Relaxed crystal structures

Li2CdGeSe4 (Pmn21), relaxed in r2SCAN+rVV10:
{"group": "Pmn2_1", "cell": {"a": 8.13, "b": 7.132, "c": 6.714}, "sites": [["Li", "4b", 0.2544, 0.3263, 0], ["Cd", "2a", 0, 0.8513, 0.9958], ["Ge", "2a", 0, 0.1731, 0.4988], ["Se", "2a", 0, 0.1941, 0.8501], ["Se", "2a", 0, 0.8589, 0.3922], ["Se", "4b", 0.2321, 0.3365, 0.3761]]}

Na2CdGeS4 (Pc), relaxed in r2SCAN+rVV10:
{"group": "Pn", "cell": {"a": 8.945, "b": 6.796, "c": 6.521, "beta": 89.93}, "sites": [["Cd", "2a", 0.25, 0.3085, 0], ["Na", "2a", 0.7403, 0.3122, -0.01], ["Na", "2a", 0.0006, 0.8264, -0.02], ["Ge", "2a", -0.0032, 0.1841, 0.5046], ["S", "2a", 0.0056, 0.2076, 0.8436], ["S", "2a", 0.9846, 0.8723, 0.4032], ["S", "2a", 0.2103, 0.3043, 0.3869], ["S", "2a", 0.7879, 0.3303, 0.4018]]}

Na2CdGeS4 (Pmn21), relaxed in r2SCAN+rVV10:
{"group": "Pmn2_1", "cell": {"a": 7.773, "b": 7.712, "c": 6.603}, "sites": [["Na", "4b", 0.2602, 0.3399, 0], ["Cd", "2a", 0, 0.8683, 0.0037], ["Ge", "2a", 0, 0.1631, 0.5096], ["S", "2a", 0, 0.1613, 0.8437], ["S", "2a", 0, 0.8972, 0.3886], ["S", "4b", 0.2319, 0.313, 0.412]]}

Na4Cd2SnSiS8 (P1), relaxed in r2SCAN+rVV10:
{"group": "P1", "cell": {"a": 8.961, "b": 6.854, "c": 6.558, "alpha": 90.11, "beta": 89.88, "gamma": 89.84}, "sites": [["Cd", "1a", 0.245, 0.303, 0], ["Cd", "1a", 0.7677, 0.6805, 0.5025], ["Na", "1a", 0.7552, 0.3047, 0.9929], ["Na", "1a", 0.239, 0.6735, 0.4877], ["Na", "1a", 0.0076, 0.8328, 0.9841], ["Na", "1a", 0.5083, 0.176, 0.4824], ["Si", "1a", 1.0036, 0.1765, 0.5001], ["Sn", "1a", 0.5034, 0.8116, 0.0103], ["S", "1a", 0.0111, 0.1963, 0.8236], ["S", "1a", 0.9912, 0.8805, 0.3997], ["S", "1a", 0.2079, 0.2899, 0.3854], ["S", "1a", 0.8051, 0.3211, 0.402], ["S", "1a", 0.5144, 0.7846, 0.3746], ["S", "1a", 0.4904, 0.1472, 0.9081], ["S", "1a", 0.7344, 0.6826, 0.8881], ["S", "1a", 0.277, 0.6598, 0.9013]]}

NaLiCdSiSe4 (Pc), relaxed in r2SCAN+rVV10:
{"group": "Pn", "cell": {"a": 8.98, "b": 6.833, "c": 6.662, "beta": 89.73}, "sites": [["Cd", "2a", 0.25, 0.3149, 0], ["Li", "2a", 0.7408, 0.3148, 0.0003], ["Na", "2a", -0.0036, 0.833, 0.9795], ["Si", "2a", -0.0036, 0.1868, 0.5049], ["Se", "2a", 0.988, 0.2295, 0.8437], ["Se", "2a", 1.0029, 0.865, 0.4146], ["Se", "2a", 0.2091, 0.3309, 0.3954], ["Se", "2a", 0.786, 0.3174, 0.3753]]}

Na11LiCd6Ge6S24 (P1), relaxed in r2SCAN+rVV10:
{"group": "P1", "cell": {"a": 8.807, "b": 6.845, "c": 19.508, "alpha": 89.82, "beta": 89.85, "gamma": 89.9}, "sites": [["Cd", "1a", 0.252, 0.309, 0.001], ["Cd", "1a", 0.2553, 0.3273, 0.3309], ["Cd", "1a", 0.244, 0.3324, 0.6671], ["Cd", "1a", 0.7455, 0.6947, 0.1663], ["Cd", "1a", 0.75, 0.7221, 0.4959], ["Cd", "1a", 0.7504, 0.703, 0.835], ["Na", "1a", 0.7324, 0.325, 0.3357], ["Na", "1a", 0.7495, 0.3355, 0.6576], ["Na", "1a", 0.7218, 0.3166, 0.9955], ["Na", "1a", 0.2551, 0.6953, 0.1518], ["Na", "1a", 0.2341, 0.7143, 0.489], ["Na", "1a", 0.2384, 0.7022, 0.8453], ["Na", "1a", 0.0046, 0.8511, 0.3114], ["Na", "1a", 0.008, 0.8295, 0.6656], ["Na", "1a", -0.009, 0.8523, 0.9997], ["Li", "1a", 0.4976, 0.1765, 0.1669], ["Na", "1a", 0.4962, 0.1968, 0.5034], ["Na", "1a", 0.4986, 0.1733, 0.8078], ["Ge", "1a", 0.9948, 0.1992, 0.1694], ["Ge", "1a", 0.9974, 0.2016, 0.4983], ["Ge", "1a", 0.994, 0.2025, 0.8357], ["Ge", "1a", 0.4959, 0.8395, 0.0017], ["Ge", "1a", 0.4971, 0.8354, 0.3305], ["Ge", "1a", 0.4969, 0.8238, 0.668], ["S", "1a", 0.0011, 0.2425, 0.2815], ["S", "1a", 0.0117, 0.1956, 0.6119], ["S", "1a", -0.0017, 0.2294, 0.9491], ["S", "1a", 0.9872, 0.8838, 0.1422], ["S", "1a", 0.9799, 0.9037, 0.4548], ["S", "1a", 0.9872, 0.89, 0.8045], ["S", "1a", 0.2191, 0.3039, 0.1303], ["S", "1a", 0.2122, 0.3303, 0.4602], ["S", "1a", 0.2066, 0.3334, 0.7964], ["S", "1a", 0.7792, 0.3378, 0.1326], ["S", "1a", 0.7823, 0.3559, 0.4723], ["S", "1a", 0.7859, 0.3476, 0.7977], ["S", "1a", 0.5179, 0.862, 0.1148], ["S", "1a", 0.5029, 0.8337, 0.4443], ["S", "1a", 0.4987, 0.7778, 0.7802], ["S", "1a", 0.485, 0.1411, 0.2909], ["S", "1a", 0.4863, 0.1426, 0.6445], ["S", "1a", 0.4738, 0.129, 0.9515], ["S", "1a", 0.7121, 0.7031, 0.2958], ["S", "1a", 0.7158, 0.7188, 0.6261], ["S", "1a", 0.7072, 0.7013, 0.9643], ["S", "1a", 0.2907, 0.6837, 0.2945], ["S", "1a", 0.2915, 0.6806, 0.6259], ["S", "1a", 0.2801, 0.6806, 0.9823]]}

Na2CdGeS4 (Pc), no spin, relaxed in r2SCAN+rVV10:
{"group": "Pc", "cell": {"a": 9.024, "b": 6.745, "c": 21.41, "beta": 114.92}, "sites": [["Na", "2a", 0, 0.1668, 0], ["Na", "2a", 0.0925, 0.3032, 0.8429], ["Na", "2a", 0.3634, 0.2054, 0.3559], ["Na", "2a", 0.411, 0.3022, 0.1798], ["Na", "2a", 0.6769, 0.1704, 0.6846], ["Na", "2a", 0.7693, 0.3154, 0.528], ["Cd", "2a", 0.2706, 0.3156, 0.5217], ["Cd", "2a", 0.601, 0.3039, 0.8539], ["Cd", "2a", 0.9395, 0.3004, 0.1882], ["Ge", "2a", 0.1851, 0.175, 0.6894], ["Ge", "2a", 0.5194, 0.1822, 0.0235], ["Ge", "2a", 0.854, 0.195, 0.3569], ["S", "2a", 0.0319, 0.302, 0.3181], ["S", "2a", 0.122, 0.1269, 0.1447], ["S", "2a", 0.2752, 0.3236, 0.985], ["S", "2a", 0.3168, 0.1688, 0.8034], ["S", "2a", 0.3566, 0.3062, 0.6516], ["S", "2a", 0.4819, 0.1374, 0.4952], ["S", "2a", 0.6099, 0.3385, 0.3168], ["S", "2a", 0.64, 0.2173, 0.1371], ["S", "2a", 0.6902, 0.3058, 0.9838], ["S", "2a", 0.8153, 0.1249, 0.8293], ["S", "2a", 0.9485, 0.3261, 0.6657], ["S", "2a", 0.9715, 0.234, 0.4701]]}

NaLiCdSnS4 (Pc), relaxed in r2SCAN+rVV10:
{"group": "Pn", "cell": {"a": 8.625, "b": 6.878, "c": 6.589, "beta": 89.75}, "sites": [["Cd", "2a", 0.25, 0.3264, 0], ["Li", "2a", 0.7444, 0.3253, 0.001], ["Na", "2a", -0.0027, 0.8312, 0.9931], ["Sn", "2a", -0.0022, 0.1804, 0.5055], ["S", "2a", 0.9906, 0.2097, 0.8687], ["S", "2a", 0.0035, 0.843, 0.41], ["S", "2a", 0.2267, 0.3403, 0.3859], ["S", "2a", 0.7701, 0.3269, 0.3677]]}

Na7LiCd4SnGe3S16 (P1), relaxed in r2SCAN+rVV10:
{"group": "P1", "cell": {"a": 17.765, "b": 6.829, "c": 6.502, "alpha": 90.35, "beta": 89.91, "gamma": 90.02}, "sites": [["Cd", "1a", 0.122, 0.315, 0], ["Cd", "1a", 0.3724, 0.6787, 0.515], ["Cd", "1a", 0.6116, 0.3087, 0.0101], ["Cd", "1a", 0.8675, 0.6915, 0.506], ["Li", "1a", 0.3684, 0.3236, 1.0065], ["Na", "1a", 0.1116, 0.6817, 0.4947], ["Na", "1a", 0.8616, 0.3129, 0.993], ["Na", "1a", 0.6127, 0.6851, 0.5002], ["Na", "1a", -0.0108, 0.8343, 0.986], ["Na", "1a", 0.2477, 0.1901, 0.4937], ["Na", "1a", 0.4937, 0.8395, 0.988], ["Na", "1a", 0.7434, 0.1751, 0.4889], ["Ge", "1a", 0.9925, 0.185, 0.51], ["Ge", "1a", 0.4891, 0.1854, 0.5098], ["Ge", "1a", 0.7385, 0.8171, 0.0133], ["Sn", "1a", 0.2466, 0.8226, 0.0215], ["S", "1a", -0.0023, 0.2118, 0.8498], ["S", "1a", 0.9847, 0.874, 0.4097], ["S", "1a", 0.1004, 0.299, 0.3897], ["S", "1a", 0.8874, 0.3317, 0.4075], ["S", "1a", 0.2482, 0.8021, 0.3888], ["S", "1a", 0.2488, 0.1622, 0.9221], ["S", "1a", 0.3581, 0.6612, 0.903], ["S", "1a", 0.1305, 0.6782, 0.9122], ["S", "1a", 0.486, 0.2199, 0.8505], ["S", "1a", 0.4861, 0.874, 0.4127], ["S", "1a", 0.598, 0.3028, 0.4], ["S", "1a", 0.389, 0.3317, 0.378], ["S", "1a", 0.7446, 0.7961, 0.3529], ["S", "1a", 0.7307, 0.1275, 0.9131], ["S", "1a", 0.8457, 0.6961, 0.8936], ["S", "1a", 0.6338, 0.6677, 0.9127]]}
